Relaxed surfaces of MgPd4Au4 (I4/mmm)

Miller indices refer to the conventional cell with roughly a = 8.5 Å, c = 4.1 Å. A slab's termination, or an adsorbate's site, needn't be the most stable one. Unless it was free, the lattice is the bulk crystal's, which may come from another functional.

A (301) slab (20 Au, 5 Mg and 20 Pd atoms), relaxed in r2SCAN:
45
Lattice="8.4386 0 0 4.2193 7.4304 0 0 0 23.5839" pbc="T T F"
Au 2.812 1.632 7.131
Au 5.626 1.632 7.131
Au 5.637 6.58 7.095
Au 11.24 6.58 7.095
Pd 8.439 1.603 7.198
Mg 4.219 4.094 7.166
Pd 7.025 4.107 7.236
Pd 9.852 4.107 7.236
Pd 8.439 6.569 7.237
Mg 8.439 0.006 9.426
Pd 2.809 0.007 9.488
Pd 5.629 0.007 9.488
Au 1.414 2.48 9.487
Pd 4.219 2.489 9.467
Au 7.025 2.48 9.487
Au 5.622 4.973 9.48
Pd 8.439 4.97 9.526
Au 11.255 4.973 9.48
Au 1.406 0.875 11.776
Pd 4.219 0.883 11.81
Au 7.032 0.875 11.776
Pd 2.817 3.356 11.792
Pd 5.622 3.356 11.792
Mg 8.439 3.356 11.792
Pd 4.219 5.83 11.774
Au 7.032 5.838 11.808
Au 9.845 5.838 11.808
Au 2.816 1.74 14.104
Au 5.622 1.74 14.104
Pd 8.439 1.742 14.058
Pd 4.219 4.224 14.117
Au 7.025 4.233 14.097
Au 9.853 4.233 14.097
Pd 5.629 6.706 14.096
Pd 11.248 6.706 14.096
Mg 8.439 6.707 14.158
Pd 8.439 0.143 16.347
Pd 7.025 2.606 16.348
Pd 9.852 2.606 16.348
Mg 4.219 2.619 16.418
Pd 8.439 5.11 16.386
Au 2.801 0.133 16.489
Au 5.637 0.133 16.489
Au 5.626 5.08 16.453
Au 11.251 5.08 16.453

A (110) slab (12 Au, 3 Mg and 12 Pd atoms), relaxed in r2SCAN:
27
Lattice="4.0775 0 0 2.0387 5.967 0 0 0 30.2318" pbc="T T F"
Au 2.039 0 7.119
Pd 4.077 1.946 7.252
Pd 2.039 4.021 7.252
Mg 0 0 9.129
Au 2.039 1.995 9.164
Au 4.077 3.972 9.164
Au 2.039 0 11.133
Pd 4.077 1.982 11.153
Pd 2.039 3.985 11.153
Au 0 0 13.129
Pd 2.039 1.99 13.126
Pd 4.077 3.977 13.126
Mg 2.039 0 15.116
Au 4.077 1.989 15.116
Au 2.039 3.978 15.116
Au 0 0 17.102
Pd 2.039 1.99 17.105
Pd 4.077 3.977 17.105
Au 2.039 0 19.098
Pd 4.077 1.982 19.079
Pd 2.039 3.985 19.079
Mg 0 0 21.102
Au 2.039 1.995 21.068
Au 4.077 3.972 21.068
Pd 4.077 1.946 22.98
Pd 2.039 4.021 22.98
Au 2.039 0 23.113

A (411) slab (24 Au, 6 Mg and 24 Pd atoms), relaxed in r2SCAN:
54
Lattice="8.5448 0 0 1.2483 9.2886 0 0 0 24.6852" pbc="T T F"
Au 1.423 0.127 7.238
Pd 4.263 0.046 7.32
Pd 7.181 0.03 7.323
Au 1.308 6.985 7.713
Au 6.995 7.019 7.757
Mg 4.146 7.065 7.799
Au 5.581 4.722 8.342
Pd 2.762 4.743 8.46
Pd 8.469 4.726 8.45
Au 7.074 2.382 8.802
Pd 1.359 2.383 8.955
Pd 4.223 2.388 8.955
Au 2.837 0.031 9.649
Au 5.694 0.006 9.634
Mg 9.786 9.284 9.603
Au 2.698 6.923 10.221
Pd 5.547 6.916 10.21
Pd 8.403 6.917 10.223
Pd 7.006 4.531 10.816
Au 4.175 4.55 10.842
Pd 1.306 4.553 10.862
Au 2.761 2.203 11.426
Mg 5.622 2.189 11.363
Au 8.459 2.194 11.389
Pd 2.63 9.106 12.034
Pd 5.485 9.096 12.046
Au 8.34 9.108 12.028
Pd 4.097 6.739 12.639
Au 1.242 6.727 12.657
Pd 6.952 6.729 12.651
Au 5.572 4.343 13.259
Mg 2.711 4.357 13.322
Au 8.42 4.353 13.297
Au 4.159 1.996 13.843
Pd 7.028 1.993 13.823
Pd 1.328 2.016 13.869
Pd 4.035 8.919 14.475
Au 6.884 8.912 14.464
Pd 9.724 8.918 14.463
Au 5.497 6.515 15.037
Au 2.639 6.541 15.051
Mg 8.341 6.551 15.082
Pd 4.11 4.158 15.73
Pd 6.974 4.164 15.73
Au 1.26 4.164 15.884
Pd 5.572 1.804 16.226
Pd 8.41 1.82 16.235
Au 2.752 1.824 16.343
Au 2.587 8.817 16.928
Mg 5.436 8.77 16.886
Au 8.274 8.85 16.972
Au 6.911 6.42 17.447
Pd 1.153 6.517 17.362
Pd 4.071 6.501 17.365

A (211) slab (16 Au, 4 Mg and 16 Pd atoms), relaxed in r2SCAN:
36
Lattice="6.3057 0 0 -1.9775 8.3128 0 0 0 24.4763" pbc="T T F"
Pd 1.79 1.846 7.306
Au 0.486 7.392 7.25
Pd 1.153 4.658 7.351
Au 5.593 2.779 8.035
Au 4.906 5.529 8.031
Mg 4.312 8.297 8.086
Au 3.79 0.878 8.923
Pd 3.128 3.669 8.992
Pd 2.475 6.441 8.992
Au 1.239 1.796 9.961
Pd 0.569 4.567 9.974
Pd -0.08 7.332 9.961
Mg 4.985 2.676 10.827
Au 4.334 5.462 10.847
Au 3.66 8.235 10.842
Pd 3.12 0.81 11.783
Au 2.461 3.587 11.782
Pd 1.796 6.356 11.803
Pd 0.554 1.704 12.674
Au -0.11 4.472 12.694
Pd -0.769 7.249 12.693
Au 4.322 2.598 13.629
Mg 3.672 5.383 13.649
Au 3.019 8.137 13.634
Pd 2.43 0.727 14.515
Pd 1.782 3.492 14.502
Au 1.111 6.264 14.515
Pd -0.124 1.618 15.484
Pd -0.777 4.39 15.484
Au -1.44 7.181 15.553
Au 3.751 2.53 16.446
Au 3.063 5.28 16.441
Mg 2.367 8.076 16.391
Pd 1.198 3.401 17.125
Au 1.865 0.667 17.226
Pd 0.561 6.213 17.17

A (411) slab (48 Au, 12 Mg and 48 Pd atoms), relaxed in r2SCAN:
108
Lattice="8.5448 0 0 2.4965 18.5772 0 0 0 25.2969" pbc="T T F"
Au 4.331 2.526 7.285
Au 7.134 2.485 7.251
Mg 1.461 2.559 7.343
Au 2.88 0.229 7.737
Pd 5.752 0.205 7.874
Pd 0.08 0.264 7.857
Pd 1.311 9.568 7.938
Au 4.188 9.636 7.883
Pd 7.009 9.591 7.968
Au 5.618 7.256 8.314
Au 6.857 16.473 8.311
Pd 2.784 7.271 8.427
Pd 4.025 16.51 8.435
Pd 8.45 7.267 8.453
Pd 9.699 16.518 8.471
Au 4.225 4.904 8.831
Au 1.369 4.943 8.876
Mg 7.068 4.921 8.893
Au 5.46 14.151 8.916
Au 2.617 14.186 8.952
Mg 8.31 14.165 8.963
Au 9.73 11.866 9.458
Pd 2.854 2.589 9.619
Au 8.554 2.606 9.633
Pd 4.081 11.865 9.572
Pd 6.91 11.856 9.58
Pd 5.705 2.591 9.659
Au 1.475 0.196 10.223
Pd 4.306 0.189 10.216
Pd 7.165 0.217 10.252
Au 2.697 9.522 10.272
Pd 5.553 9.509 10.285
Pd 8.404 9.507 10.289
Au 1.318 7.101 10.822
Mg 4.165 7.098 10.757
Au 7.002 7.116 10.818
Au 2.574 16.38 10.844
Mg 5.417 16.366 10.788
Au 8.249 16.396 10.821
Pd 2.779 4.74 11.396
Au 5.611 4.755 11.41
Pd 8.469 4.754 11.423
Pd 4.023 14.019 11.423
Au 6.866 14.022 11.416
Pd 9.713 14.019 11.405
Pd 1.395 2.375 12.048
Pd 2.622 11.683 12.029
Au 8.332 11.68 12.022
Pd 4.238 2.374 12.071
Au 7.084 2.396 12.079
Pd 5.462 11.677 12.056
Au 5.705 0.008 12.636
Mg 2.5 18.57 12.631
Au 5.351 18.561 12.62
Au 4.088 9.28 12.661
Au 6.939 9.304 12.677
Mg 9.789 9.296 12.666
Au 2.709 6.892 13.218
Pd 5.555 6.914 13.226
Pd 8.398 6.913 13.249
Pd 6.827 16.189 13.241
Au 3.957 16.186 13.274
Pd 9.668 16.183 13.268
Pd 1.324 4.534 13.874
Au 4.182 4.534 13.887
Pd 7.014 4.549 13.901
Pd 2.577 13.847 13.892
Au 5.424 13.844 13.881
Pd 8.267 13.846 13.874
Au 2.791 2.173 14.479
Mg 5.629 2.19 14.54
Au 8.475 2.188 14.475
Au 4.04 11.47 14.475
Mg 6.872 11.5 14.509
Au 9.716 11.486 14.453
Pd 2.628 9.072 15.045
Au 9.592 18.344 15.025
Pd 3.885 18.358 15.008
Pd 6.737 18.357 15.012
Pd 5.487 9.099 15.081
Au 8.318 9.093 15.074
Pd 4.088 6.697 15.638
Au 1.239 6.683 15.664
Pd 6.939 6.699 15.677
Pd 5.38 16.009 15.717
Pd 8.208 16.001 15.725
Au 2.559 16 15.839
Mg 3.979 13.7 16.334
Au 9.673 13.68 16.345
Au 8.424 4.346 16.42
Mg 2.725 4.368 16.404
Au 6.83 13.715 16.381
Au 5.568 4.384 16.466
Pd 1.343 2.022 16.844
Pd 2.59 11.348 16.826
Pd 7.009 2.017 16.87
Pd 8.264 11.356 16.862
Au 4.175 2.033 16.983
Au 5.432 11.392 16.986
Pd 5.281 18.274 17.329
Pd 9.713 9.025 17.44
Pd 4.041 9.084 17.423
Au 8.101 18.23 17.414
Pd 10.979 18.298 17.359
Au 6.913 9.06 17.56
Mg 8.332 6.729 17.954
Au 2.659 6.804 18.046
Au 5.462 6.762 18.012

A (101) slab (12 Au, 3 Mg and 12 Pd atoms), relaxed in r2SCAN:
27
Lattice="6.3057 0 0 0.6592 6.2711 0 0 0 24.1116" pbc="T T F"
Au 2.501 0.359 7.221
Au 0.619 2.45 7.221
Pd 5.026 4.525 7.306
Mg 6.926 6.236 8.269
Pd 4.407 2.053 8.389
Pd 2.502 4.168 8.389
Pd 1.893 1.705 9.616
Au 6.308 3.778 9.634
Au 4.417 5.879 9.634
Au 5.65 1.295 10.821
Au 1.878 5.484 10.821
Pd 3.768 3.393 10.855
Pd 3.104 0.905 12.056
Pd 1.225 2.992 12.056
Mg 5.647 5.084 12.056
Pd 0.56 0.504 13.257
Au 4.984 2.602 13.29
Au 3.109 4.684 13.29
Au 4.326 0.119 14.478
Pd 2.435 2.192 14.495
Au 0.571 4.289 14.478
Pd 6.227 1.844 15.722
Pd 2.485 6 15.722
Mg 4.367 3.932 15.843
Pd 6.267 5.643 16.806
Au 3.709 1.447 16.89
Au 1.827 3.538 16.89

A (001) slab (24 Au, 6 Mg and 24 Pd atoms), relaxed in r2SCAN:
54
Lattice="8.4386 0 0 0 8.4386 0 0 0 24.5137" pbc="T T F"
Au 2.807 2.807 7.139
Au 5.632 2.807 7.139
Au 2.807 5.632 7.139
Au 5.632 5.632 7.139
Mg 0 0 7.199
Pd 2.796 0 7.243
Pd 5.643 0 7.243
Pd 0 2.796 7.243
Pd 0 5.643 7.243
Mg 4.219 4.219 9.142
Au 1.415 1.415 9.208
Pd 4.219 1.419 9.202
Au 7.024 1.415 9.208
Pd 1.419 4.219 9.202
Pd 7.019 4.219 9.202
Au 1.415 7.024 9.208
Pd 4.219 7.019 9.202
Au 7.024 7.024 9.208
Mg 0 0 11.226
Pd 2.813 0 11.243
Pd 5.625 0 11.243
Pd 0 2.813 11.243
Au 2.816 2.816 11.24
Au 5.623 2.816 11.24
Pd 0 5.625 11.243
Au 2.816 5.623 11.24
Au 5.623 5.623 11.24
Au 1.403 1.403 13.274
Pd 4.219 1.406 13.27
Au 7.035 1.403 13.274
Pd 1.406 4.219 13.27
Mg 4.219 4.219 13.288
Pd 7.033 4.219 13.27
Au 1.403 7.035 13.274
Pd 4.219 7.033 13.27
Au 7.035 7.035 13.274
Pd 2.8 0 15.312
Pd 5.639 0 15.312
Pd 0 2.8 15.312
Au 2.805 2.805 15.306
Au 5.634 2.805 15.306
Pd 0 5.639 15.312
Au 2.805 5.634 15.306
Au 5.634 5.634 15.306
Mg 0 0 15.372
Pd 4.219 1.424 17.27
Pd 1.424 4.219 17.27
Mg 4.219 4.219 17.314
Pd 7.015 4.219 17.27
Pd 4.219 7.015 17.27
Au 1.412 1.412 17.375
Au 7.026 1.412 17.375
Au 1.412 7.026 17.375
Au 7.026 7.026 17.375
